Relaxed crystal structures

RbLiF2 (C2/c), relaxed in PBE:
{"group": "C2/c", "cell": {"a": 5.911, "b": 11.37, "c": 7.942, "beta": 95.74}, "sites": [["Rb", "8f", 0.2348, 0.09, 0.4309], ["Li", "8f", 0.2434, 0.199, 0.8606], ["F", "4e", 0, 0.3114, 0.25], ["F", "4e", 0, 0.8834, 0.25], ["F", "8f", 0.2084, 0.3607, 0.9174]]}

LiBF4 (P3121), relaxed in PBE:
{"group": "P3_121", "cell": {"a": 5.049, "c": 11.274}, "sites": [["Li", "3a", 0.4696, 0, "1/3"], ["B", "3b", 0.4706, 0, "5/6"], ["F", "6c", 0.4248, 0.31, 0.408], ["F", "6c", 0.4267, 0.2366, 0.8782]]}

LiCaAlF6 (P-31c), relaxed in PBE:
{"group": "P-31c", "cell": {"a": 5.077, "c": 9.754}, "sites": [["Ca", "2b", 0, 0, 0], ["Li", "2c", "1/3", "2/3", 0.25], ["Al", "2d", "2/3", "1/3", 0.25], ["F", "12i", 0.3756, 0.0309, 0.1433]]}

LiPF6 (R-3), relaxed in PBE:
{"group": "R-3", "cell": {"a": 5.094, "c": 12.856}, "sites": [["P", "3a", 0, 0, 0], ["Li", "3b", 0, 0, 0.5], ["F", "18f", 0.2196, 0.2901, 0.0734]]}

LiBF4 (P-43m), relaxed in PBE:
{"group": "P-43m", "cell": {"a": 3.972}, "sites": [["B", "1a", 0, 0, 0], ["Li", "1b", 0.5, 0.5, 0.5], ["F", "4e", 0.2059, 0.2059, 0.2059]]}

LiB2F7 (P21), relaxed in PBE:
{"group": "P2_1", "cell": {"a": 4.875, "b": 8.26, "c": 6.853, "beta": 106.08}, "sites": [["Li", "2a", 0.2094, 0.25, 0.2269], ["B", "2a", 0.747, 0.486, 0.3947], ["B", "2a", 0.6245, 0.0626, 0.9955], ["F", "2a", 0.5621, 0.6013, 0.2261], ["F", "2a", 0.5672, 0.3629, 0.4176], ["F", "2a", -0.0303, 0.4341, 0.3235], ["F", "2a", 0.832, 0.5868, 0.561], ["F", "2a", 0.445, 0.0802, 0.1178], ["F", "2a", 0.838, 0.1771, 0.0292], ["F", "2a", 0.721, 0.9062, 0.9901]]}

KLiBeF4 (P63), relaxed in PBE:
{"group": "P6_3", "cell": {"a": 5.137, "c": 8.738}, "sites": [["K", "2a", 0, 0, 0], ["Be", "2b", "1/3", "2/3", 0.3023], ["Li", "2b", "1/3", "2/3", 0.6939], ["F", "2b", "1/3", "2/3", 0.482], ["F", "6c", 0.3413, 0.3811, 0.2468]]}

LiB2F7 (C2), relaxed in PBE:
{"group": "C2", "cell": {"a": 6.6, "b": 8.019, "c": 4.575, "beta": 101}, "sites": [["Li", "2a", 0, 0.66, 0], ["B", "4c", 0.1964, 0.0069, 0.411], ["F", "2b", 0, 0.0881, 0.5], ["F", "4c", 0.3358, 0.9932, 0.6757], ["F", "4c", 0.2538, 0.12, 0.2148], ["F", "4c", 0.1343, 0.8555, 0.2811]]}

LiBF4 (Cmcm), relaxed in PBE:
{"group": "Cmcm", "cell": {"a": 5.206, "b": 7.796, "c": 6.58}, "sites": [["Li", "4a", 0, 0, 0], ["B", "4c", 0, 0.3437, 0.25], ["F", "8f", 0, 0.2409, 0.075], ["F", "8g", 0.2233, 0.4498, 0.25]]}

LiB2F7 (P21), relaxed in PBE:
{"group": "P2_1", "cell": {"a": 4.565, "b": 10.18, "c": 5.165, "beta": 96.53}, "sites": [["Li", "2a", 0.8919, 0.342, 0.8528], ["B", "2a", 0.3283, 0.4178, 0.4261], ["B", "2a", 0.5955, 0.6127, 0.1231], ["F", "2a", 0.4609, 0.5548, 0.366], ["F", "2a", 0.569, 0.3425, 0.5181], ["F", "2a", 0.1424, 0.4457, 0.6116], ["F", "2a", 0.1814, 0.3721, 0.1951], ["F", "2a", 0.3766, 0.6928, 0.005], ["F", "2a", 0.8427, 0.68, 0.2296], ["F", "2a", 0.6619, 0.5066, 0.974]]}
